Relaxed surfaces of BaRu2O6 (P-31m)

Miller indices refer to the conventional cell with roughly a = 5.2 Å, c = 5.7 Å. A slab's termination, or an adsorbate's site, needn't be the most stable one. Unless it was free, the lattice is the bulk crystal's, which may come from another functional.

A (10-11) slab (3 Ba, 18 O and 6 Ru atoms), relaxed in r2SCAN:
27
Lattice="5.2478 0 0 2.6239 7.24 0 0 0 25.0855" pbc="T T F"
O 2.791 2.862 7.697
O 4.342 0.412 8.019
Ru 2.766 1.395 8.599
O 4.371 7.041 8.655
Ba 5.304 4.395 9.119
O 1.066 2.009 9.545
Ru 5.36 0.366 9.597
O 3.773 1.444 10.147
O 7.312 5.782 10.078
O 4.256 4.683 11.449
O 0.667 0.123 11.471
Ru 2.623 5.639 11.942
O 1.598 4.002 12.294
Ba 2.625 1.538 12.54
O 6.269 6.309 12.793
Ru 5.245 4.672 13.147
O 4.584 2.946 13.615
O 3.611 5.625 13.641
O 1.481 1.633 14.936
O 5.806 4.529 15.011
O 4.186 1.061 15.543
Ru 5.139 2.704 15.491
Ba 2.565 5.911 15.972
O 3.503 3.267 16.432
Ru 2.485 1.673 16.485
O 6.156 2.655 17.068
O 2.457 0.204 17.386

A (11-22) slab (6 Ba, 36 O and 12 Ru atoms), relaxed in r2SCAN:
54
Lattice="7.7008 0 0 0 9.0895 0 0 0 25.9598" pbc="T T F"
O 4.461 0.003 7.622
O 2.281 2.373 7.901
O 2.297 6.707 7.91
O 5.274 2.592 8.235
O 5.29 6.509 8.237
Ba 0.114 0.002 8.335
Ru 3.645 1.488 8.486
Ru 3.654 7.604 8.489
O 2.496 9.088 9.181
O 6.908 4.544 9.736
Ru 5.703 3.045 10.015
Ru 5.713 6.05 10.018
O 7.095 1.678 10.113
Ba 1.84 4.551 10.129
O 7.111 7.411 10.116
O 4.107 1.89 10.234
O 4.125 7.214 10.237
O 4.506 4.552 10.25
O 0.875 0.007 11.819
Ba 3.483 0.004 12.047
Ru 7.4 1.522 12.043
O 1.199 2.781 12.007
O 6.022 2.859 11.965
O 6.036 6.232 11.967
O 1.213 6.321 12.01
Ru 7.409 7.574 12.046
O 6.21 0 12.33
O 2.731 4.544 13.63
Ru 1.532 3.029 13.914
Ba 5.458 4.548 13.913
Ru 1.541 6.067 13.917
O 2.904 1.687 13.993
O 0.027 1.776 13.95
O 0.041 7.325 13.953
O 2.919 7.404 13.995
O 0.364 4.551 14.141
O 4.434 0.007 15.709
O 4.816 2.669 15.722
O 4.834 6.435 15.726
Ba 7.1 0.006 15.831
O 1.829 2.867 15.844
O 1.845 6.223 15.847
Ru 3.227 1.505 15.942
Ru 3.238 7.59 15.945
O 2.032 9.088 16.224
O 6.444 4.543 16.779
Ru 5.286 3.06 17.471
Ru 5.296 6.033 17.474
Ba 1.126 4.547 17.624
O 3.65 1.964 17.723
O 3.666 7.137 17.725
O 6.644 2.162 18.049
O 6.659 6.918 18.058
O 4.479 4.548 18.338

A (10-12) slab (10 Ba, 60 O and 20 Ru atoms), relaxed in r2SCAN:
90
Lattice="10.4956 0 0 0 10.6949 0 0 0 27.7746" pbc="T T F"
Ba 0.014 0.722 8.114
O 1.533 3.174 8.11
O 6.86 3.811 8.187
O 9.422 2.969 8.311
O 4.274 2.854 8.43
O 0.505 5.834 8.729
O 5.138 5.995 8.816
Ru 0.134 4.186 9.077
Ru 5.209 4.273 9.102
O 2.141 0.855 9.335
O 7.374 1.179 9.299
Ru 2.679 2.745 9.568
Ru 7.884 3.067 9.564
O 8.946 4.562 10.129
O 9.554 10.253 10.135
O 3.472 4.358 10.151
Ba 2.775 6.854 10.308
O 4.293 9.946 10.257
Ba 7.621 6.766 10.444
O 0.994 3.371 10.488
O 6.291 3.783 10.533
O 6.97 9.276 10.746
O 1.622 9.168 10.764
Ru 7.901 0.311 10.913
Ru 2.742 0.069 11.011
O 3.42 1.852 11.151
O 8.524 2.105 11.17
O 4.834 7.636 11.721
O 9.807 7.782 11.694
Ru 5.371 9.537 11.792
Ru 0.011 9.627 11.756
O 1.095 0.515 12.013
O 6.294 0.553 11.988
O 8.93 10.442 12.511
O 1.609 6.315 12.639
O 3.724 10.21 12.592
Ba 5.23 2.911 12.822
O 6.885 6.166 12.79
Ba 10.383 2.859 12.876
O 4.236 5.36 13.335
O 9.499 5.372 13.318
Ru 10.451 7.062 13.385
Ru 5.287 7.001 13.521
O 5.953 8.824 13.527
O 0.562 8.909 13.47
O 1.914 3.954 14.24
Ru 2.58 5.778 14.246
O 7.304 3.869 14.298
Ru 7.91 5.715 14.382
O 3.63 7.418 14.432
O 8.863 7.405 14.449
Ba 2.636 9.867 14.945
Ba 7.979 9.918 14.892
O 0.981 6.612 14.977
O 6.256 6.463 15.128
O 4.142 2.568 15.175
O 9.431 2.336 15.256
O 1.572 1.531 15.778
O 6.772 1.567 15.755
Ru 2.495 3.242 15.975
Ru 7.855 3.15 16.012
O 3.033 5.142 16.045
O 8.554 4.996 16.074
O 4.446 0.231 16.616
O 9.838 10.674 16.597
Ru 5.123 2.014 16.756
Ru 10.461 1.773 16.854
O 0.897 3.503 17.02
O 6.244 3.61 17.004
O 1.575 8.995 17.234
Ba 0.244 6.012 17.323
O 6.872 9.406 17.278
O 3.573 2.832 17.51
Ba 5.091 5.924 17.459
O 8.808 2.525 17.633
O 9.415 8.217 17.637
O 4.393 8.42 17.616
Ru 10.478 9.711 18.203
Ru 5.187 10.032 18.199
O 5.724 1.228 18.432
O 0.492 0.904 18.467
Ru 2.657 8.505 18.665
Ru 7.732 8.592 18.69
O 2.728 6.782 18.95
O 7.363 6.943 19.038
O 3.592 9.922 19.338
O 8.94 9.809 19.455
O 1.005 8.966 19.58
Ba 7.852 1.362 19.653
O 6.333 9.603 19.657

A (11-20) slab (4 Ba, 24 O and 8 Ru atoms), relaxed in r2SCAN with the first 14 atoms held:
36
Lattice="5.6359 0 0 0 9.0895 0 0 0 25.6922" pbc="T T F"
O 1.76 0 10.931
Ru 2.818 1.515 11.534
Ba 0 4.545 11.534
Ru 2.818 7.575 11.534
O 3.876 0 12.138
O 3.876 2.795 12.544
O 3.876 6.295 12.544
O 1.76 1.75 13.148
O 1.76 7.34 13.148
O 1.76 4.545 13.555
Ba 0 0 14.158
Ru 2.818 3.03 14.158
Ru 2.818 6.06 14.158
O 3.876 4.545 14.761
O 2.171 1.959 7.642
O 2.112 7.061 7.671
O 1.281 4.492 8.812
Ru 2.483 3.029 8.906
O 3.675 4.543 8.852
Ru 2.49 6.015 8.953
Ba 5.446 0.071 9.349
O 3.873 2.046 9.921
O 3.835 7.252 9.89
O 1.555 2.61 10.47
O 1.585 6.393 10.531
O 4.051 1.848 15.161
O 4.081 7.155 15.222
O 1.801 2.707 15.802
O 1.762 6.591 15.771
Ba 0.189 4.616 16.344
Ru 3.146 1.47 16.739
Ru 3.153 7.574 16.786
O 1.961 9.087 16.84
O 4.355 9.037 16.88
O 3.524 2.517 18.021
O 3.465 6.504 18.05

A (11-21) slab (10 Ba, 60 O and 20 Ru atoms), relaxed in r2SCAN:
90
Lattice="7.7008 0 0 -3.0277 14.6756 0 0 0 27.6937" pbc="T T F"
O 4.675 0.35 8.04
O -1.17 7.788 7.962
Ba 4.605 14.665 8.439
O 1.931 3.713 8.522
O 6.559 4.663 8.554
O 4.305 11.168 8.617
O 1.108 11.975 8.809
Ru -1.203 6.541 9.082
Ru 1.179 13.829 9.2
Ru 0.47 4.102 9.339
O -0.839 13.996 9.389
Ru 2.801 11.326 9.458
O -0.282 2.219 9.583
O 0.536 6.034 9.624
O 4.696 6.153 9.569
O 2.037 9.54 9.73
O 3.019 13.314 9.672
Ba 4.256 3.195 10.168
Ba -1.059 10.185 10.244
O -1.288 7.26 10.827
O 1.034 14.448 10.931
O 2.094 1.634 11.194
O 0.553 3.934 11.182
Ru 4.53 6.981 11.346
O 4.432 8.939 11.285
O 2.926 11.207 11.294
Ru -0.902 14.357 11.306
O 0.224 0.058 11.373
Ru 0.195 2.01 11.474
O 2.623 7.377 11.547
Ru 2.553 9.269 11.553
O -1.087 12.458 11.739
O 6.026 2.225 11.922
O 4.209 5.106 11.907
O 0.663 9.491 12.078
Ba 0.516 6.221 12.647
Ba 2.879 13.506 12.682
O -0.467 14.33 13.189
O 5.013 6.942 13.269
O 0.291 2.19 13.391
O 2.629 9.56 13.53
O 6.356 4.54 13.688
O 0.987 11.876 13.718
Ru -0.875 12.484 13.709
Ru 4.524 5.163 13.793
Ru 6.13 2.604 13.873
O -1.061 10.568 13.947
O 4.298 3.227 13.978
Ru 0.801 9.96 13.956
O 4.997 12.884 14.136
O 2.663 5.577 14.275
O 5.641 0.824 14.397
O 0.393 8.114 14.475
Ba 2.437 1.546 15.019
Ba 4.747 8.937 14.983
O -0.737 12.953 15.587
O 4.628 5.542 15.744
O 6.445 2.662 15.759
O 1.013 9.986 15.927
O 0.33 0.39 16.119
Ru -2.627 13.175 16.112
Ru 2.758 5.758 16.191
Ru 6.124 0.787 16.321
O 2.729 7.71 16.291
Ru 0.828 8.086 16.359
O 4.701 11.236 16.371
O 3.194 13.505 16.382
O 2.399 3.833 16.484
O 0.859 6.134 16.47
O -1.108 7.995 16.733
O 4.241 0.507 16.84
Ba 0.985 12.258 17.421
Ba 6.398 4.573 17.497
O -2.11 12.903 17.935
O 2.417 1.734 18.042
O 4.608 9.129 17.992
O 5.958 1.615 18.097
O 3.234 5.549 18.082
Ru 4.825 11.116 18.207
Ru 2.483 3.666 18.326
O 0.765 8.447 18.276
Ru -1.253 8.613 18.464
Ru 4.156 1.227 18.584
O -1.182 10.468 18.857
O 3.322 11.275 19.047
O 4.095 3.105 19.111
O 1.022 4.055 19.144
Ba 3.021 7.779 19.226
O 5.979 7.417 19.624
O 1.095 14.657 19.705

A (21-32) slab (8 Ba, 48 O and 16 Ru atoms), relaxed in r2SCAN:
72
Lattice="7.7008 0 0 0.5485 11.9004 0 0 0 27.4447" pbc="T T F"
O 3.477 2.207 7.144
O 3.996 11.157 7.945
Ru 3.928 0.903 8.133
O 6.284 7.771 8.326
O 5.739 1.018 8.546
Ba 5.786 4.861 8.919
O 1.813 7.44 8.906
O 0.546 9.904 9.148
O 1.905 4.231 9.187
Ru 7.722 8.014 9.271
Ru 1.916 5.81 9.869
O 7.671 6.109 9.943
O 3.819 1.355 9.955
Ba 4.159 9.253 9.971
O 3.929 6 10.159
Ru 5.717 1.084 10.492
O 6.168 3.026 10.618
O 7.568 0.522 10.683
O 6.079 11.034 10.761
Ru 7.948 10.527 10.901
O 7.335 8.616 10.974
Ba 1.742 2.298 11.44
O 2.135 10.273 11.422
O 1.985 5.863 11.713
Ru 3.945 5.84 12.111
O 3.819 3.898 12.232
O 5.782 5.337 12.227
O 4.232 7.748 12.179
O 5.317 1.513 12.363
Ru 5.687 3.385 12.471
O 7.893 10.538 12.894
O 7.553 3.278 13.01
Ba 7.666 6.989 13.105
O 1.774 0.503 13.421
Ru 2.047 10.452 13.362
O 3.94 10.056 13.649
O 2.011 8.566 13.774
O 3.627 6.219 13.998
Ru 3.904 8.17 14.059
Ba 5.988 11.632 14.318
O 5.551 3.45 14.41
O 5.759 8.081 14.526
Ru 7.418 3.339 14.949
O 7.791 5.21 15.061
O 7.321 1.388 15.19
O 1.584 2.825 15.185
O 1.717 10.877 15.241
Ru 1.456 0.884 15.307
O 3.416 0.86 15.702
Ba 3.659 4.425 15.981
O 3.817 8.346 16
O 6.319 10.002 16.445
Ru 5.705 8.092 16.52
O 5.538 6.197 16.738
O 7.574 7.587 16.661
O 6.938 3.696 16.803
Ru 7.39 5.637 16.932
O 1.474 0.728 17.26
Ba 1.793 9.369 17.447
O 5.432 0.606 17.466
Ru 3.488 0.911 17.546
O 1.587 5.37 17.471
Ru 5.929 10.606 18.146
O 3.508 2.49 18.23
O 5.405 8.716 18.273
Ba 7.309 1.855 18.5
O 4.137 11.181 18.509
O 7.366 5.705 18.877
O 7.366 10.854 19.093
Ru 1.475 5.827 19.292
O 1.949 7.475 19.477
O 1.93 4.529 20.287

A (20-21) slab (5 Ba, 30 O and 10 Ru atoms), relaxed in r2SCAN with the first 17 atoms held:
45
Lattice="5.2478 0 0 2.6239 12.1535 0 0 0 26.1592" pbc="T T F"
O 4.238 11.432 11.146
Ru 5.248 0.348 11.323
O 4.644 5.16 11.63
O 3.634 1.241 11.937
O 6.861 11.041 12.115
O 5.851 7.122 12.421
Ru 5.248 11.934 12.728
O 1.01 0.85 12.906
Ba 2.624 8.755 13.08
O 1.614 4.506 13.253
Ru 5.248 5.575 13.431
O 4.644 10.387 13.738
O 3.634 6.468 14.044
O 4.238 4.115 14.223
O 3.227 0.195 14.529
Ru 2.624 5.008 14.836
O 6.258 6.077 15.014
O 1.528 0.373 7.704
O 4.369 2.238 7.655
O 2.76 8.545 8.027
Ru 5.452 1.214 8.451
Ba 5.175 10.336 9.005
O 4.276 6.284 9.078
Ru 2.71 7.405 9.321
O 7.21 12.052 9.512
O 1.685 5.909 9.867
O 6.261 8.27 10.026
O 0.656 1.848 10.191
Ru 5.298 6.728 10.592
O 3.712 7.94 10.779
Ba 2.626 3.566 11.016
Ba 5.245 1.79 15.145
O 6.782 9.568 15.381
Ru 5.196 10.781 15.567
O 1.968 3.507 15.968
O 4.233 9.239 16.133
O 3.562 11.6 16.292
O 3.287 5.456 16.646
Ru 2.537 10.104 16.839
O 6.218 11.225 17.082
Ba 5.319 7.174 17.155
Ru 2.42 4.142 17.707
O 2.487 8.966 18.133
O 3.501 3.117 18.504
O 1.098 4.986 18.456

A (22-41) slab (9 Ba, 54 O and 18 Ru atoms, net moment 0.6 μB), relaxed in r2SCAN with the first 32 atoms held:
81
Lattice="9.0895 0 0 -4.5447 11.5731 0 0 0 27.5105" pbc="T T F"
O -1.75 8.164 11.733
O 1.75 8.164 11.733
Ba 4.545 0.595 11.839
O 2.795 4.599 11.944
O 6.295 4.599 11.944
O 4.545 8.257 12.13
Ru -3.03 9.423 12.477
Ru 3.03 9.423 12.477
O 4.545 10.59 12.825
O 1.75 2.675 13.011
O 7.34 2.675 13.011
Ba 0 6.679 13.116
O -1.75 10.683 13.222
O 1.75 10.683 13.222
O 4.545 2.767 13.407
Ru 3.03 3.934 13.755
Ru 6.06 3.934 13.755
O 4.545 5.101 14.103
O -2.795 8.759 14.289
O 2.795 8.759 14.289
Ba 0 1.19 14.394
O -1.75 5.194 14.499
O 1.75 5.194 14.499
O 0 8.851 14.685
Ru -1.515 10.018 15.033
Ru 1.515 10.018 15.033
O 0 11.185 15.381
O 2.795 3.27 15.567
O 6.295 3.27 15.567
Ba 4.545 7.274 15.672
O -2.795 11.278 15.777
O 2.795 11.278 15.777
O 6.966 1.95 7.465
O 2.04 1.854 7.557
O 4.494 3.662 8.372
Ru 3.014 2.502 8.746
Ru 6.018 2.522 8.713
O -2.713 8.031 8.921
O 2.713 8.054 8.911
O 4.532 1.358 9.008
O 2.142 4.04 9.446
O 6.822 4.064 9.467
O -0.001 9.765 9.588
Ba 4.536 11.497 9.679
O 0.002 7.381 9.978
Ru -1.476 8.61 9.958
Ru 1.475 8.61 9.957
O 6.52 1.878 10.407
Ba 4.579 5.996 10.35
O 2.611 1.902 10.471
O 0.015 2.277 10.689
O -2.704 10.139 10.709
O 2.697 10.141 10.713
Ru 1.497 3.395 11.189
Ru 7.56 3.372 11.16
O 0.009 4.526 11.518
O -0.004 3.281 16.119
Ru -1.519 4.499 16.317
Ru 1.521 4.509 16.322
O -0.009 5.643 16.761
O -1.808 9.355 16.87
O 1.809 9.354 16.868
Ba 4.535 1.881 17.015
O 2.709 5.938 16.986
O 6.363 5.923 16.972
Ru -3.05 10.815 17.533
Ru 3.052 10.813 17.533
O -0.001 0.554 17.642
O 4.546 9.687 17.903
Ba 0.004 7.858 17.963
O 2.008 3.832 18.089
O 7.103 3.835 18.086
O 2.541 0.094 18.621
O 6.548 0.079 18.626
Ru 6.02 5.479 18.749
O 4.546 6.723 18.668
Ru 3.072 5.477 18.755
Ba 0.012 2.608 18.946
O 4.55 4.331 19.156
O -1.842 6.061 19.796
O 1.85 6.051 19.812

A (21-31) slab (7 Ba, 42 O and 14 Ru atoms), relaxed in r2SCAN with the first 27 atoms held:
63
Lattice="7.7008 0 0 1.2396 10.6228 0 0 0 27.9504" pbc="T T F"
O 3.665 5.892 11.835
O 5.553 2.307 12.074
Ru 7.427 2.823 12.058
O 3.765 0.124 12.197
Ba 7.152 6.943 12.332
O 1.599 3.139 12.467
Ru 5.638 0.439 12.606
O 7.512 0.956 12.591
O 2.939 7.993 12.829
O 7.241 9.364 13.478
O 1.428 5.778 13.717
Ru 3.302 6.295 13.701
O 7.341 3.595 13.84
Ba 3.028 10.414 13.975
O 5.176 6.61 14.111
Ru 1.514 3.911 14.249
O 3.388 4.427 14.234
O 5.276 0.842 14.472
O 1.877 2.212 15.121
Ru 6.878 9.766 15.344
O 5.004 9.25 15.36
O 3.216 7.067 15.483
Ba 5.364 3.263 15.618
O 8.752 10.082 15.754
Ru 5.09 7.382 15.892
O 6.964 7.899 15.877
O 1.151 4.313 16.116
O 1.257 7.737 7.551
O 5.816 3.715 8.632
O 1.195 4.696 8.676
Ru 1.239 6.643 8.829
O 3.619 0.367 9.134
O 7.155 6.242 9.32
Ba 0.026 0.016 9.41
Ru 7.214 4.298 9.435
O 3.064 6.379 9.36
O 7.858 2.481 10.187
O 1.285 7.546 10.476
O 3.102 9.471 10.538
Ru 5.033 9.957 10.506
Ba 3.549 3.682 10.574
O 5.138 8.124 10.622
Ru 3.212 7.574 10.903
O 6.993 10.254 10.855
O 6.926 4.545 11.249
O 5.592 5.662 16.703
Ru 1.603 2.632 17.048
O 6.762 10.577 17.094
O 7.378 2.083 17.327
Ru 7.483 0.249 17.444
O 1.713 0.735 17.416
Ba 1.263 6.525 17.371
O 3.529 2.661 17.477
O 4.658 7.727 17.762
Ru 5.299 5.911 18.518
Ba 4.792 10.193 18.543
O 1.748 3.827 18.59
O 5.359 3.968 18.637
O 1.189 9.842 18.818
Ru 3.573 3.566 19.124
O 3.616 5.514 19.274
O 6.696 6.495 19.322
O 3.554 2.475 20.404

A (2-1-12) slab (6 Ba, 36 O and 12 Ru atoms, net moment 4 μB), relaxed in r2SCAN:
54
Lattice="7.7008 0 0 0 9.0895 0 0 0 27.7263" pbc="T T F"
O 0.969 6.491 7.982
O 7.472 0.056 8.187
O 2.139 2.099 8.847
Ru 0.303 7.535 9.103
Ru 0.543 1.427 9.249
Ba 4.272 0.444 9.293
O 6.359 1.9 9.554
O 6.188 7.392 9.573
O 1.372 8.845 9.947
O 6.108 4.6 9.952
O 0.451 6.497 10.755
O 0.517 2.672 10.905
Ba 2.373 4.504 11.034
Ru 6.369 3.073 11.068
Ru 6.256 6.089 11.115
O 4.388 2.799 11.381
O 4.349 6.311 11.474
O 4.01 0.043 11.738
O 6.582 4.624 12.305
O 6.279 1.733 12.489
O 6.259 7.467 12.498
Ba 0.658 0.057 12.734
Ru 4.418 1.579 12.896
Ru 4.397 7.627 12.933
O 2.527 1.838 13.327
O 2.517 7.391 13.386
O 2.332 4.606 13.632
O 4.678 0.061 14.095
O 4.493 2.847 14.34
O 4.482 6.383 14.399
Ru 2.613 3.082 14.793
Ru 2.592 6.124 14.831
Ba 6.352 4.601 14.993
O 0.75 2.922 15.228
O 0.731 6.278 15.237
O 0.427 0.079 15.422
O 3 4.588 15.988
O 2.661 1.766 16.252
O 2.621 7.344 16.345
Ru 0.754 1.544 16.611
Ru 0.641 7.618 16.658
Ba 4.637 9.049 16.692
O 6.493 7.216 16.821
O 6.558 1.953 16.971
O 0.901 0.055 17.774
O 5.637 4.3 17.779
O 0.822 2.847 18.153
O 0.65 6.445 18.172
Ba 2.738 4.989 18.434
Ru 6.467 5.971 18.478
Ru 6.707 2.99 18.624
O 4.871 6.644 18.88
O 7.238 4.601 19.539
O 6.04 1.946 19.744

A (11-21) slab (5 Ba, 30 O and 10 Ru atoms), relaxed in r2SCAN with the first 16 atoms held:
45
Lattice="7.7008 0 0 -2.3365 7.3378 0 0 0 26.9737" pbc="T T F"
Ba 3.576 3.015 11.938
O -0.637 3.928 12.657
O 1.428 6.753 12.657
O 5.553 1.57 13.026
Ru -0.274 2.077 13.127
Ru 3.302 6.969 13.127
O 7.512 0.138 13.228
O 1.599 2.293 13.596
O 3.665 5.118 13.596
Ba -0.548 6.031 14.316
O -0.36 2.431 15.036
O 2.939 6.943 15.036
O 1.428 4.586 15.405
Ru 1.514 2.646 15.506
Ru 3.302 5.092 15.506
O 3.388 3.153 15.606
O 5.385 4.719 7.38
O 2.392 0.766 7.479
O 5.411 1.61 7.913
Ru 3.677 1.044 8.506
Ru 5.469 3.46 8.476
O -0.413 3.132 8.91
O 2.144 6.706 8.881
O 3.72 2.897 8.991
Ba 7.598 0.1 9.516
O 3.241 0.865 10.311
O 5.526 4.028 10.261
O -0.293 5.861 10.433
Ru -0.266 3.931 10.704
Ru 1.543 6.361 10.734
O 1.623 4.47 10.831
O 0.049 2.062 11.23
O 3.413 6.686 11.202
O 2.056 0.786 15.914
O 5.227 5.125 15.937
Ba 5.363 1.687 16.595
O 1.111 2.502 17.435
O 3.326 5.589 17.445
O -0.464 5.975 17.443
Ru 1.718 0.594 17.717
Ru 5.31 5.538 17.726
O -0.011 0.038 18.283
Ba 1.281 4.732 18.526
O 3.127 0.769 18.712
O 5.572 4.15 18.736
